Relaxed crystal structures

Zr2CuC (P63/mmc), relaxed in r2SCAN:
{"group": "P6_3/mmc", "cell": {"a": 3.331, "c": 13.262}, "sites": [["Zr", "4f", "1/3", "2/3", 0.098], ["Cu", "2d", "1/3", "2/3", 0.75], ["C", "2a", 0, 0, 0]]}

ZrIr2Cu (P4/mmm), relaxed in r2SCAN:
{"group": "P4/mmm", "cell": {"a": 3.995, "c": 3.768}, "sites": [["Zr", "1a", 0, 0, 0], ["Cu", "1c", 0.5, 0.5, 0], ["Ir", "2e", 0, 0.5, 0.5]]}

ZrIr2Cu (Pmmn), relaxed in r2SCAN:
{"group": "Pmmn", "origin": 1, "cell": {"a": 5.722, "b": 4.43, "c": 4.833}, "sites": [["Zr", "2a", 0, 0, 0.6686], ["Cu", "2b", 0, 0.5, 0.3031], ["Ir", "4f", 0.2403, 0, 0.1728]]}

ZrIrPtCu (Pmmm), relaxed in r2SCAN:
{"group": "Pmmm", "cell": {"a": 3.974, "b": 4.122, "c": 3.737}, "sites": [["Zr", "1a", 0, 0, 0], ["Cu", "1f", 0.5, 0.5, 0], ["Ir", "1d", 0.5, 0, 0.5], ["Pt", "1g", 0, 0.5, 0.5]]}

Zr2Ir3PtCu2 (Cmmm), relaxed in r2SCAN:
{"group": "Cmmm", "cell": {"a": 7.986, "b": 8.126, "c": 3.738}, "sites": [["Zr", "4i", 0, 0.2567, 0], ["Cu", "4g", 0.2497, 0, 0], ["Ir", "4f", 0.25, 0.25, 0.5], ["Ir", "2c", 0.5, 0, 0.5], ["Pt", "2d", 0, 0, 0.5]]}

ZrIr2Cu (I4/mmm), relaxed in r2SCAN:
{"group": "I4/mmm", "cell": {"a": 4.032, "c": 7.514}, "sites": [["Zr", "2a", 0, 0, 0], ["Cu", "2b", 0, 0, 0.5], ["Ir", "4d", 0, 0.5, 0.25]]}

Zr5Ir8Pt2Cu5 (P4/m), relaxed in r2SCAN:
{"group": "P4/m", "cell": {"a": 8.99, "c": 3.746}, "sites": [["Zr", "1a", 0, 0, 0], ["Zr", "4j", 0.2051, 0.3956, 0], ["Cu", "1c", 0.5, 0.5, 0], ["Cu", "4j", 0.3003, 0.0993, 0], ["Pt", "2f", 0, 0.5, 0.5], ["Ir", "4k", 0.1009, 0.1992, 0.5], ["Ir", "4k", 0.4019, 0.2995, 0.5]]}
